Relaxed crystal structures

Ba4Nb2O9 (P63/m), relaxed in r2SCAN+rVV10:
{"group": "P6_3/m", "cell": {"a": 6.064, "c": 16.453}, "sites": [["Ba", "2a", 0, 0, 0.25], ["Ba", "2b", 0, 0, 0], ["Ba", "4f", "1/3", "2/3", 0.1341], ["Nb", "4f", "1/3", "2/3", 0.659], ["O", "6h", 0.474, 0.0417, 0.25], ["O", "12i", 0.1104, 0.3538, 0.6086]]}

K3Nb3O6(BO3)2 (P31m), relaxed in r2SCAN+rVV10:
{"group": "P31m", "cell": {"a": 8.79, "c": 3.926}, "sites": [["K", "3c", 0.5957, 0, 0.51], ["Nb", "3c", 0.2462, 0, 0.0271], ["B", "2b", "1/3", "2/3", -0.0041], ["O", "3c", 0.2627, 0, 0.4984], ["O", "3c", 0.8198, 0, -0.0005], ["O", "6d", 0.5033, 0.1875, -0.0044]]}

RbNbO3 (Amm2), relaxed in r2SCAN+rVV10:
{"group": "Amm2", "cell": {"a": 3.985, "b": 5.812, "c": 5.845}, "sites": [["Rb", "2a", 0, 0, 0.015], ["Nb", "2b", 0.5, 0, 0.4944], ["O", "2a", 0, 0, 0.5358], ["O", "4e", 0.5, 0.242, 0.286]]}

CsNbO3 (Amm2), relaxed in r2SCAN+rVV10:
{"group": "Amm2", "cell": {"a": 3.76, "b": 6.64, "c": 6.773}, "sites": [["Cs", "2a", 0, 0, 0.015], ["Nb", "2b", 0.5, 0, 0.4845], ["O", "2a", 0, 0, 0.5761], ["O", "4e", 0.5, 0.2091, 0.3171]]}

CsNbB2O6 (Pmn21), relaxed in r2SCAN+rVV10:
{"group": "Pmn2_1", "cell": {"a": 7.555, "b": 3.961, "c": 9.68}, "sites": [["Cs", "2a", 0, 0.4579, 0.607], ["Nb", "2a", 0, 0.1346, 0.0005], ["B", "4b", 0.1637, -0.016, 0.2882], ["O", "2a", 0, 0.5887, 0.0003], ["O", "2a", 0, -0.0484, 0.3539], ["O", "4b", 0.1777, 0.0796, 0.1546], ["O", "4b", 0.309, -0.0895, 0.3645]]}

AgNbO3 (R-3), relaxed in r2SCAN+rVV10:
{"group": "R-3", "cell": {"a": 5.349, "c": 16.077}, "sites": [["Ag", "6c", 0, 0, 0.3603], ["Nb", "6c", 0, 0, 0.1502], ["O", "18f", 0.3221, 0.0517, 0.236]]}

RbNbO3 (P4mm), relaxed in r2SCAN+rVV10:
{"group": "P4mm", "cell": {"a": 3.994, "c": 4.253}, "sites": [["Rb", "1a", 0, 0, 0], ["Nb", "1b", 0.5, 0.5, 0.525], ["O", "1b", 0.5, 0.5, 0.953], ["O", "2c", 0.5, 0, 0.4742]]}
